Relaxed crystal structures

Li2CuSb (F-43m), relaxed in PBEsol:
{"group": "F-43m", "cell": {"a": 6.246}, "sites": [["Li", "4a", 0, 0, 0], ["Li", "4c", 0.25, 0.25, 0.25], ["Cu", "4b", 0.5, 0.5, 0.5], ["Sb", "4d", 0.75, 0.75, 0.75]]}

RbEr2Cu3S5 (Cmcm), relaxed in r2SCAN:
{"group": "Cmcm", "cell": {"a": 3.912, "b": 13.828, "c": 16.381}, "sites": [["Rb", "4c", 0, 0.0653, 0.25], ["Er", "8f", 0, 0.1929, 0.5933], ["Cu", "4c", 0, 0.3465, 0.25], ["Cu", "8f", 0, 0.4176, 0.5371], ["S", "4c", 0, 0.762, 0.25], ["S", "8f", 0, 0.1676, 0.0687], ["S", "8f", 0, 0.4376, 0.1138]]}

RbEr2CuS4 (Cmcm), relaxed in r2SCAN:
{"group": "Cmcm", "cell": {"a": 3.938, "b": 13.592, "c": 13.648}, "sites": [["Rb", "4c", 0, 0.1077, 0.25], ["Er", "8f", 0, 0.3658, 0.0622], ["Cu", "4c", 0, 0.8337, 0.25], ["S", "8f", 0, 0.2598, 0.6077], ["S", "4c", 0, 0.4241, 0.25], ["S", "4a", 0, 0, 0]]}

TlCu2TaS4 (Ama2), relaxed in r2SCAN:
{"group": "Ama2", "cell": {"a": 7.418, "b": 18.394, "c": 5.521}, "sites": [["Tl", "4b", 0.25, 0.1815, 0], ["Cu", "4a", 0, 0, 0.2265], ["Cu", "4b", 0.25, 0.394, 0.2084], ["Ta", "4b", 0.25, 0.3885, 0.7079], ["S", "4b", 0.25, 0.2909, 0.4539], ["S", "4b", 0.25, 0.493, 0.4715], ["S", "8c", 0, 0.106, 0.4525]]}
